Relaxed structures from a DFT study of Y on Mo's site in free-standing monolayer 2H-MoTe2

They can include metastable forms and reference structures, such as a clean host or a free molecule. Learned potentials proposed many of the starting structures, and made any amorphous part.

A slab (Mo35Te72Y, charge -2, net moment 1 μB), relaxed in HSE06:
108
Lattice="21.0747 0 0 -10.5374 18.2512 0 0 0 20" pbc="T T F"
Te -0.003 2.233 8.096
Te -8.581 17.126 8.124
Te 8.596 17.132 8.123
Te 7.023 2.019 8.219
Te 10.537 2.024 8.218
Te 14.047 2.022 8.219
Te 17.576 2.024 8.238
Te -1.769 5.135 8.207
Te 1.767 5.146 8.194
Te 5.263 5.072 8.218
Te 8.778 5.067 8.217
Te 12.291 5.069 8.215
Te 15.807 5.074 8.219
Te -3.512 8.131 8.204
Te -0.002 8.142 8.21
Te 3.51 8.133 8.206
Te 7.023 8.112 8.215
Te 10.536 8.116 8.221
Te 14.049 8.112 8.215
Te -5.249 11.138 8.212
Te 5.248 11.14 8.212
Te -1.747 11.154 8.205
Te 1.748 11.155 8.205
Te 8.777 11.161 8.214
Te 12.296 11.162 8.216
Te -6.938 14.132 8.166
Te 6.941 14.133 8.17
Te -3.476 14.176 8.211
Te 0.002 14.185 8.208
Te 3.48 14.18 8.21
Te -5.183 17.202 8.193
Te -1.731 17.225 8.203
Te 1.735 17.225 8.201
Te 5.198 17.212 8.208
Te 3.486 2.015 8.257
Te 10.539 14.256 8.288
Y 0.006 0.021 10
Mo 5.275 3.047 10
Mo 8.781 3.038 10
Mo 12.29 3.042 10
Mo 15.8 3.044 10
Mo -1.783 3.148 10
Mo 1.755 3.178 10
Mo -3.523 6.133 10
Mo 0.003 6.137 10
Mo 3.518 6.131 10
Mo 7.024 6.088 10
Mo 10.535 6.083 10
Mo 14.043 6.088 10
Mo -5.262 9.123 10
Mo -1.759 9.145 10
Mo 1.756 9.146 10
Mo 5.261 9.126 10
Mo 8.773 9.134 10
Mo 12.3 9.133 10
Mo 6.995 12.148 10
Mo -6.994 12.15 10
Mo -3.49 12.155 10
Mo 0.001 12.164 10
Mo 3.49 12.158 10
Mo 10.535 12.158 10
Mo -8.59 15.124 10
Mo 8.595 15.138 10
Mo -5.226 15.168 10
Mo -1.734 15.202 10
Mo 1.738 15.204 10
Mo 5.23 15.165 10
Mo -6.882 18.19 10
Mo -3.46 18.226 10
Mo 0.003 18.238 10
Mo 3.458 18.231 10
Mo 6.912 18.226 10
Te 3.486 2.015 11.743
Te 10.539 14.256 11.712
Te 7.023 2.019 11.781
Te 10.537 2.024 11.782
Te 14.047 2.022 11.781
Te 17.576 2.024 11.762
Te -1.769 5.135 11.793
Te 1.767 5.146 11.806
Te 5.263 5.072 11.782
Te 8.778 5.067 11.783
Te 12.291 5.069 11.785
Te 15.807 5.074 11.781
Te -3.512 8.131 11.796
Te -0.002 8.142 11.79
Te 3.51 8.133 11.794
Te 7.023 8.112 11.785
Te 10.536 8.116 11.779
Te 14.049 8.112 11.785
Te -5.249 11.138 11.788
Te 5.248 11.14 11.788
Te -1.747 11.154 11.795
Te 1.748 11.155 11.795
Te 8.777 11.161 11.786
Te 12.296 11.162 11.784
Te -6.938 14.132 11.834
Te 6.941 14.133 11.83
Te -3.476 14.176 11.789
Te 0.002 14.185 11.792
Te 3.48 14.18 11.79
Te -5.183 17.202 11.807
Te -1.731 17.225 11.797
Te 1.735 17.225 11.799
Te 5.198 17.212 11.791
Te -0.003 2.233 11.904
Te -8.581 17.126 11.876
Te 8.596 17.132 11.877

A slab (Mo35Te72Y, charge +1, net moment 2 μB), relaxed in HSE06:
108
Lattice="21.0747 0 0 -10.5374 18.2512 0 0 0 20" pbc="T T F"
Te 1.776 5.188 8.143
Te 8.572 17.116 8.123
Te -5.156 17.194 8.144
Te 7.025 2.025 8.212
Te 10.539 2.035 8.201
Te 14.042 2.029 8.214
Te 0.005 2.287 8.152
Te 5.266 5.071 8.211
Te 8.782 5.07 8.219
Te 12.294 5.072 8.211
Te 15.804 5.077 8.211
Te -1.775 5.175 8.173
Te -3.523 8.135 8.202
Te -0.002 8.146 8.216
Te 3.523 8.131 8.216
Te 7.032 8.109 8.201
Te 10.54 8.111 8.211
Te 14.045 8.108 8.207
Te -5.253 11.132 8.202
Te 5.254 11.135 8.205
Te 8.778 11.145 8.214
Te 12.299 11.147 8.211
Te -1.749 11.157 8.205
Te 1.75 11.159 8.2
Te -6.943 14.125 8.173
Te 6.952 14.13 8.177
Te -3.483 14.175 8.216
Te 0.001 14.187 8.2
Te 3.485 14.179 8.215
Te -8.555 17.111 8.152
Te -1.734 17.236 8.216
Te 1.733 17.233 8.205
Te 5.176 17.207 8.177
Te 3.468 2.002 8.269
Te 17.578 2.017 8.252
Te 10.536 14.213 8.252
Mo 10.542 0.018 10
Mo 5.274 3.046 10
Mo 8.783 3.027 10
Mo 12.283 3.043 10
Mo 15.795 3.052 10
Mo -1.789 3.23 10
Mo 1.777 3.285 9.999
Mo -3.518 6.124 10
Mo 0.019 6.108 10
Mo 3.502 6.09 10
Mo 7.012 6.092 10
Mo 10.542 6.086 10
Mo 14.051 6.087 10
Mo -1.769 9.141 10
Mo 1.759 9.149 10
Mo 5.287 9.12 10
Mo 8.777 9.115 10
Mo 12.298 9.124 10
Mo 15.801 9.122 10
Mo -6.993 12.141 10
Mo -3.505 12.148 10
Mo 3.498 12.148 10
Mo 6.997 12.143 10
Mo 0.003 12.169 10
Mo 10.541 12.152 10
Mo -8.635 15.087 10
Mo 8.645 15.107 10
Mo -5.238 15.212 10
Mo -1.735 15.2 10
Mo 1.733 15.206 10
Mo 5.241 15.193 10
Mo -6.805 18.146 9.999
Mo -3.512 18.237 10
Mo 3.478 18.239 10
Mo 6.869 18.184 10
Y 10.522 18.242 10
Te 3.468 2.002 11.73
Te 17.578 2.017 11.748
Te 10.536 14.213 11.748
Te 7.025 2.025 11.787
Te 10.539 2.035 11.799
Te 14.042 2.029 11.786
Te 0.005 2.287 11.847
Te 5.266 5.071 11.788
Te 8.782 5.07 11.78
Te 12.294 5.072 11.789
Te 15.804 5.077 11.789
Te -1.775 5.175 11.826
Te -3.523 8.135 11.798
Te -0.002 8.146 11.784
Te 3.523 8.131 11.784
Te 7.032 8.109 11.799
Te 10.54 8.111 11.789
Te 14.045 8.108 11.793
Te -5.253 11.132 11.798
Te 5.254 11.135 11.795
Te 8.778 11.145 11.786
Te 12.299 11.148 11.789
Te -1.75 11.157 11.795
Te 1.75 11.158 11.8
Te -6.944 14.126 11.826
Te 6.953 14.13 11.823
Te -3.483 14.175 11.784
Te 0.001 14.187 11.8
Te 3.485 14.179 11.785
Te -8.555 17.111 11.848
Te -1.734 17.236 11.784
Te 1.733 17.233 11.795
Te 5.176 17.207 11.823
Te 1.776 5.187 11.856
Te 8.572 17.116 11.877
Te -5.156 17.194 11.856

A slab (Mo35Te72Y, net moment 3 μB), relaxed in HSE06:
108
Lattice="21.0747 0 0 -10.5374 18.2512 0 0 0 20" pbc="T T F"
Te 0 2.268 8.131
Te -8.577 17.117 8.134
Te 8.577 17.116 8.129
Te 7.029 2.025 8.212
Te 10.537 2.031 8.207
Te 14.046 2.026 8.209
Te 5.269 5.074 8.212
Te 8.781 5.069 8.213
Te 12.294 5.069 8.213
Te 15.806 5.074 8.212
Te -1.774 5.169 8.173
Te 1.775 5.168 8.176
Te -3.519 8.134 8.203
Te 0.001 8.145 8.212
Te 3.519 8.134 8.202
Te 7.028 8.109 8.206
Te 10.538 8.11 8.213
Te 14.047 8.109 8.205
Te -5.252 11.136 8.204
Te 5.253 11.135 8.204
Te 8.778 11.149 8.21
Te 12.298 11.15 8.212
Te -1.75 11.157 8.201
Te 1.75 11.157 8.201
Te -6.949 14.13 8.173
Te 6.949 14.129 8.174
Te -3.484 14.179 8.212
Te 0 14.188 8.201
Te 3.484 14.178 8.21
Te -5.176 17.203 8.176
Te -1.734 17.231 8.203
Te 1.733 17.232 8.204
Te 5.175 17.204 8.174
Te 3.491 2.016 8.26
Te 17.587 2.015 8.26
Te 10.538 14.22 8.26
Mo 10.536 0.004 9.997
Y 21.07 0.001 10.003
Mo 5.282 3.049 9.999
Mo 8.785 3.037 9.998
Mo 12.291 3.037 9.997
Mo 15.793 3.047 9.998
Mo -1.768 3.222 9.999
Mo 1.77 3.219 10
Mo -3.516 6.121 9.998
Mo -0.001 6.12 9.998
Mo 3.519 6.122 9.998
Mo 7.024 6.088 9.998
Mo 10.537 6.082 9.997
Mo 14.051 6.089 9.997
Mo -1.763 9.145 9.997
Mo 1.764 9.145 9.997
Mo 5.272 9.121 9.997
Mo 8.776 9.124 9.997
Mo 12.3 9.122 9.997
Mo 15.802 9.122 9.997
Mo -6.995 12.145 9.998
Mo 6.997 12.141 9.998
Mo -3.499 12.152 9.997
Mo 0 12.167 9.997
Mo 3.499 12.153 9.997
Mo 10.537 12.15 9.998
Mo -8.632 15.106 10
Mo 8.634 15.107 9.999
Mo -5.238 15.19 9.999
Mo -1.736 15.205 9.997
Mo 1.738 15.204 9.997
Mo 5.236 15.189 9.998
Mo -6.865 18.176 10.001
Mo -3.477 18.237 9.999
Mo 3.477 18.24 9.997
Mo 6.865 18.172 9.998
Te 3.492 2.016 11.741
Te 17.586 2.015 11.737
Te 10.538 14.219 11.739
Te 7.031 2.025 11.786
Te 10.538 2.031 11.788
Te 14.045 2.026 11.786
Te 5.27 5.076 11.786
Te 8.781 5.069 11.783
Te 12.294 5.069 11.782
Te 15.806 5.074 11.783
Te -1.774 5.17 11.823
Te 1.775 5.17 11.822
Te -3.519 8.134 11.792
Te 0.001 8.146 11.783
Te 3.519 8.135 11.793
Te 7.028 8.109 11.789
Te 10.538 8.11 11.782
Te 14.047 8.109 11.789
Te -5.252 11.135 11.791
Te 5.252 11.135 11.791
Te 8.777 11.148 11.786
Te 12.298 11.149 11.784
Te -1.749 11.157 11.793
Te 1.75 11.158 11.793
Te -6.948 14.129 11.825
Te 6.948 14.128 11.822
Te -3.483 14.178 11.784
Te 0.001 14.187 11.793
Te 3.483 14.178 11.785
Te -5.174 17.203 11.823
Te -1.733 17.231 11.793
Te 1.733 17.231 11.79
Te 5.173 17.203 11.821
Te -0.001 2.271 11.871
Te -8.575 17.115 11.869
Te 8.574 17.115 11.871

A slab (Mo35Te72Y, charge -1, net moment 2 μB), relaxed in HSE06:
108
Lattice="21.0747 0 0 -10.5374 18.2512 0 0 0 20" pbc="T T F"
Te -0.001 2.241 8.123
Te -8.583 17.127 8.115
Te 8.574 17.115 8.132
Te 3.512 2.025 8.229
Te 7.033 2.027 8.218
Te 10.539 2.029 8.216
Te 14.051 2.023 8.213
Te 1.773 5.14 8.207
Te 5.271 5.077 8.218
Te 8.784 5.072 8.211
Te 12.295 5.069 8.219
Te 15.808 5.072 8.215
Te -1.772 5.166 8.177
Te -3.516 8.134 8.21
Te 0.002 8.144 8.211
Te 3.515 8.133 8.197
Te 7.026 8.112 8.214
Te 10.537 8.116 8.22
Te 14.048 8.111 8.21
Te -5.252 11.14 8.213
Te 5.249 11.135 8.209
Te -1.749 11.157 8.202
Te 1.748 11.155 8.206
Te 8.777 11.16 8.212
Te 12.296 11.158 8.214
Te -6.943 14.132 8.165
Te 6.935 14.126 8.167
Te -3.481 14.182 8.212
Te -0.002 14.187 8.207
Te 3.477 14.176 8.211
Te -5.194 17.216 8.208
Te -1.734 17.229 8.199
Te 1.732 17.23 8.208
Te 5.17 17.197 8.176
Te 17.6 2.013 8.271
Te 10.543 14.246 8.283
Mo 5.277 3.046 9.999
Mo 8.788 3.049 10
Mo 12.298 3.036 10.001
Mo 15.796 3.047 10.001
Mo 1.796 3.143 9.999
Mo -1.735 3.215 10
Mo -3.517 6.118 10
Mo -0.018 6.13 9.999
Mo 3.525 6.139 9.999
Mo 7.034 6.087 9.999
Mo 10.536 6.084 10
Mo 14.053 6.09 10.001
Mo -1.756 9.149 9.999
Mo 1.765 9.141 9.999
Mo 5.26 9.122 9.999
Mo 8.775 9.135 10
Mo 12.302 9.129 10
Mo 15.802 9.122 10
Mo 6.993 12.145 10
Mo -7 12.153 10
Mo -3.49 12.157 10
Mo -0.004 12.164 9.999
Mo 3.495 12.155 9.999
Mo 10.537 12.154 10
Mo -8.596 15.133 10
Mo 8.596 15.109 10
Mo -5.237 15.169 10
Mo -1.737 15.209 10
Mo 1.737 15.202 10
Mo 5.224 15.181 10
Y -10.523 18.237 10
Mo -6.91 18.232 10
Mo -3.455 18.235 10
Mo -0.004 18.246 10
Mo 3.475 18.237 10.001
Mo 6.857 18.161 10
Te 17.601 2.013 11.729
Te 10.543 14.246 11.717
Te 3.512 2.026 11.769
Te 7.033 2.027 11.781
Te 10.538 2.03 11.785
Te 14.051 2.023 11.788
Te 1.774 5.14 11.79
Te 5.271 5.077 11.78
Te 8.783 5.072 11.789
Te 12.295 5.069 11.783
Te 15.808 5.073 11.786
Te -1.771 5.167 11.823
Te -3.515 8.134 11.79
Te 0.003 8.144 11.787
Te 3.515 8.133 11.8
Te 7.026 8.112 11.784
Te 10.537 8.116 11.781
Te 14.048 8.112 11.791
Te -5.251 11.14 11.787
Te 5.249 11.135 11.79
Te -1.749 11.157 11.797
Te 1.748 11.155 11.792
Te 8.777 11.159 11.788
Te 12.296 11.158 11.787
Te -6.943 14.132 11.835
Te 6.935 14.126 11.833
Te -3.481 14.182 11.788
Te -0.002 14.186 11.792
Te 3.477 14.175 11.789
Te -5.194 17.216 11.791
Te -1.734 17.229 11.802
Te 1.732 17.23 11.793
Te 5.17 17.197 11.826
Te 0 2.241 11.877
Te -8.583 17.127 11.885
Te 8.574 17.115 11.868

A slab (Mo35Te72Y, charge +2, net moment 1 μB), relaxed in rev-vdW-DF2:
108
Lattice="21.2289 0 0 -10.6145 18.3848 0 0 0 20" pbc="T T F"
Te 0 2.29 8.129
Te -1.784 5.212 8.133
Te 1.785 5.212 8.132
Te -6.998 14.237 8.136
Te 6.997 14.236 8.136
Te -8.636 17.244 8.128
Te 8.635 17.243 8.128
Te -5.211 17.326 8.136
Te 5.21 17.326 8.135
Te 3.498 2.022 8.225
Te 7.073 2.041 8.192
Te 14.156 2.041 8.19
Te 17.731 2.02 8.227
Te 10.615 2.053 8.171
Te 5.304 5.107 8.186
Te 8.844 5.106 8.192
Te 12.385 5.106 8.193
Te 15.926 5.106 8.188
Te -3.551 8.189 8.189
Te 0 8.206 8.193
Te 3.551 8.188 8.189
Te 7.086 8.166 8.172
Te 10.615 8.173 8.19
Te 14.143 8.166 8.172
Te -5.299 11.218 8.186
Te -1.762 11.24 8.174
Te 1.762 11.239 8.175
Te 5.299 11.217 8.186
Te 8.845 11.238 8.189
Te 12.384 11.238 8.189
Te -3.509 14.283 8.195
Te 0 14.292 8.174
Te 3.509 14.282 8.195
Te 10.614 14.341 8.221
Te -1.748 17.365 8.187
Te 1.748 17.365 8.188
Y -0.001 0.004 10
Mo 10.614 0.028 10
Mo 5.296 3.066 10
Mo 8.851 3.051 10
Mo 12.379 3.05 10
Mo 15.931 3.062 10
Mo -1.805 3.272 10.001
Mo 1.805 3.273 10
Mo -3.532 6.14 10
Mo 0.001 6.145 10
Mo 3.533 6.138 10
Mo 7.065 6.136 10
Mo 10.614 6.131 10
Mo 14.164 6.137 10
Mo -1.779 9.215 9.999
Mo 1.779 9.215 10
Mo 5.332 9.181 10
Mo 8.834 9.194 10
Mo 12.395 9.195 10
Mo 15.897 9.181 9.999
Mo -3.524 12.235 9.999
Mo 3.525 12.234 10
Mo -7.062 12.255 10
Mo 0 12.258 10
Mo 7.061 12.254 10
Mo 10.615 12.265 10
Mo -8.695 15.19 10
Mo 8.695 15.189 10
Mo -5.294 15.313 10
Mo -1.743 15.32 10
Mo 1.743 15.319 10
Mo 5.294 15.313 10
Mo -6.887 18.316 10
Mo 6.885 18.313 10.001
Mo -3.528 18.371 10
Mo 3.529 18.372 10
Te 3.498 2.022 11.775
Te 7.073 2.042 11.808
Te 14.155 2.041 11.81
Te 17.731 2.02 11.775
Te 10.614 2.053 11.829
Te 5.304 5.107 11.814
Te 8.844 5.106 11.807
Te 12.385 5.106 11.807
Te 15.925 5.107 11.812
Te -3.551 8.189 11.811
Te 0 8.206 11.806
Te 3.551 8.188 11.81
Te 7.086 8.166 11.827
Te 10.615 8.173 11.81
Te 14.143 8.166 11.827
Te -5.299 11.218 11.813
Te -1.762 11.24 11.825
Te 1.762 11.239 11.825
Te 5.299 11.217 11.813
Te 8.844 11.238 11.81
Te 12.385 11.238 11.811
Te -3.509 14.283 11.804
Te 0 14.291 11.825
Te 3.509 14.282 11.805
Te 10.615 14.341 11.779
Te -1.748 17.365 11.813
Te 1.747 17.365 11.812
Te 0 2.29 11.871
Te -1.784 5.213 11.867
Te 1.785 5.212 11.868
Te -6.997 14.236 11.863
Te 6.997 14.235 11.863
Te -8.636 17.244 11.872
Te 8.636 17.243 11.872
Te -5.211 17.326 11.864
Te 5.209 17.325 11.865

A slab (Mo35Te72Y, charge +1, net moment 2 μB), relaxed in rev-vdW-DF2:
108
Lattice="21.2289 0 0 -10.6145 18.3848 0 0 0 20" pbc="T T F"
Te 0.002 2.283 8.121
Te 1.786 5.212 8.133
Te -8.637 17.245 8.121
Te -5.207 17.324 8.133
Te 8.665 17.259 8.116
Te 3.492 2.016 8.239
Te 7.073 2.039 8.191
Te 10.615 2.049 8.179
Te 14.148 2.042 8.19
Te 17.713 2.033 8.22
Te 5.303 5.106 8.19
Te 8.844 5.106 8.196
Te 12.385 5.108 8.191
Te 15.921 5.109 8.189
Te -1.787 5.202 8.154
Te -3.549 8.191 8.183
Te -0.002 8.204 8.194
Te 3.547 8.19 8.192
Te 7.082 8.168 8.179
Te 10.616 8.171 8.191
Te 14.146 8.167 8.18
Te -5.295 11.215 8.183
Te -1.762 11.239 8.181
Te 1.763 11.241 8.178
Te 5.294 11.22 8.184
Te 8.843 11.232 8.191
Te 12.385 11.233 8.189
Te -7.004 14.236 8.155
Te 7.013 14.242 8.16
Te -3.511 14.28 8.194
Te 0.002 14.291 8.178
Te 3.513 14.285 8.191
Te 10.617 14.324 8.22
Te 5.226 17.337 8.16
Te -1.748 17.361 8.191
Te 1.749 17.36 8.185
Y 0.011 0.006 10
Mo 10.617 0.016 10
Mo 5.301 3.062 10
Mo 8.846 3.051 10
Mo 12.377 3.061 10
Mo 15.918 3.067 10
Mo -1.804 3.232 10
Mo 1.784 3.273 9.999
Mo 0.011 6.15 10
Mo 3.531 6.141 10
Mo 7.064 6.136 10
Mo 10.617 6.13 10
Mo 14.157 6.135 10
Mo -3.544 6.159 10
Mo -1.781 9.21 10
Mo 1.774 9.216 10
Mo 5.323 9.187 10
Mo 8.839 9.188 10
Mo 12.392 9.192 10
Mo 15.908 9.184 10
Mo -7.053 12.236 10
Mo -3.528 12.237 10
Mo 3.524 12.241 10
Mo 7.054 12.238 10
Mo 0.002 12.258 10
Mo 10.615 12.252 10
Mo -8.718 15.207 10
Mo 8.731 15.228 10
Mo -5.283 15.318 10
Mo -1.746 15.313 10
Mo 1.749 15.317 10
Mo 5.283 15.307 10
Mo -6.889 18.292 9.999
Mo 6.938 18.332 10
Mo -3.53 18.372 10
Mo 3.511 18.375 10
Te 3.492 2.015 11.76
Te 7.072 2.04 11.809
Te 10.615 2.049 11.821
Te 14.149 2.042 11.809
Te 17.713 2.033 11.779
Te 5.303 5.106 11.81
Te 8.844 5.106 11.804
Te 12.385 5.108 11.809
Te 15.921 5.109 11.811
Te -1.787 5.202 11.845
Te -3.549 8.191 11.817
Te -0.002 8.204 11.806
Te 3.547 8.19 11.808
Te 7.082 8.168 11.821
Te 10.616 8.172 11.809
Te 14.146 8.167 11.82
Te -5.295 11.215 11.817
Te -1.762 11.239 11.819
Te 1.763 11.241 11.823
Te 5.294 11.22 11.816
Te 8.843 11.232 11.809
Te 12.385 11.233 11.811
Te -7.004 14.236 11.845
Te 7.013 14.242 11.84
Te -3.511 14.28 11.806
Te 0.002 14.291 11.822
Te 3.513 14.285 11.809
Te 10.617 14.324 11.779
Te 5.226 17.337 11.84
Te -1.748 17.361 11.809
Te 1.749 17.36 11.816
Te 0.002 2.283 11.878
Te 1.786 5.212 11.867
Te -8.637 17.245 11.879
Te -5.208 17.324 11.866
Te 8.665 17.259 11.884

A slab (Mo35Te72Y, net moment 3 μB), relaxed in rev-vdW-DF2:
108
Lattice="21.2289 0 0 -10.6145 18.3848 0 0 0 20" pbc="T T F"
Te 0.001 2.265 8.115
Te -8.653 17.252 8.113
Te 8.654 17.25 8.114
Te 3.514 2.028 8.23
Te 7.078 2.042 8.19
Te 10.615 2.048 8.183
Te 14.152 2.042 8.19
Te 17.718 2.028 8.23
Te 5.308 5.11 8.192
Te 8.845 5.107 8.193
Te 12.385 5.107 8.193
Te 15.924 5.11 8.192
Te -1.786 5.197 8.16
Te 1.788 5.198 8.159
Te -3.544 8.192 8.186
Te 0.001 8.202 8.193
Te 3.546 8.192 8.187
Te 7.08 8.169 8.187
Te 10.615 8.172 8.194
Te 14.15 8.169 8.186
Te -5.293 11.219 8.186
Te -1.762 11.239 8.182
Te 1.763 11.239 8.182
Te 5.293 11.219 8.187
Te 8.843 11.234 8.193
Te 12.386 11.234 8.192
Te -7.008 14.238 8.157
Te 7.007 14.237 8.158
Te -3.512 14.284 8.191
Te 0 14.292 8.18
Te 3.512 14.284 8.191
Te 10.614 14.327 8.232
Te -5.221 17.334 8.158
Te 5.222 17.334 8.158
Te -1.748 17.359 8.183
Te 1.749 17.359 8.183
Y 0.001 -0.001 10
Mo 10.614 0.008 9.998
Mo 5.313 3.068 10
Mo 8.849 3.059 9.999
Mo 12.382 3.059 9.999
Mo 15.918 3.067 10
Mo -1.784 3.223 10.001
Mo 1.785 3.225 10.001
Mo 7.074 6.133 10.001
Mo 10.615 6.128 10.001
Mo 14.156 6.133 10.001
Mo -3.543 6.161 10.001
Mo 0.002 6.161 10.002
Mo 3.545 6.16 10.002
Mo -1.775 9.212 10.001
Mo 1.775 9.212 10.002
Mo 5.314 9.189 10.002
Mo 8.84 9.192 10.002
Mo 12.39 9.192 10.001
Mo 15.916 9.189 10.001
Mo -7.052 12.237 10.001
Mo -3.524 12.242 10
Mo 3.525 12.242 10.001
Mo 7.052 12.236 10.002
Mo 10.615 12.249 10.002
Mo 0 12.257 10
Mo -8.714 15.227 10
Mo 8.714 15.227 10.001
Mo -5.281 15.304 9.999
Mo -1.75 15.317 9.998
Mo 1.75 15.317 9.999
Mo 5.281 15.304 10
Mo -6.931 18.319 10
Mo 6.932 18.319 10
Mo -3.508 18.373 9.999
Mo 3.509 18.374 9.999
Te 3.514 2.028 11.771
Te 7.079 2.041 11.808
Te 10.615 2.047 11.814
Te 14.152 2.041 11.808
Te 17.717 2.028 11.771
Te 5.308 5.109 11.811
Te 8.846 5.106 11.808
Te 12.385 5.106 11.807
Te 15.923 5.109 11.809
Te -1.786 5.197 11.843
Te 1.788 5.197 11.844
Te -3.544 8.192 11.816
Te 0 8.203 11.81
Te 3.545 8.192 11.817
Te 7.081 8.169 11.817
Te 10.616 8.171 11.809
Te 14.15 8.168 11.816
Te -5.293 11.22 11.815
Te -1.762 11.24 11.819
Te 1.762 11.24 11.819
Te 5.293 11.22 11.817
Te 8.843 11.234 11.812
Te 12.387 11.234 11.811
Te -7.007 14.239 11.843
Te 7.007 14.238 11.844
Te -3.511 14.285 11.807
Te 0 14.293 11.817
Te 3.511 14.285 11.808
Te 10.615 14.328 11.771
Te -5.22 17.334 11.841
Te 5.221 17.334 11.841
Te -1.748 17.359 11.814
Te 1.748 17.36 11.813
Te 0.002 2.264 11.887
Te -8.653 17.252 11.887
Te 8.655 17.251 11.887
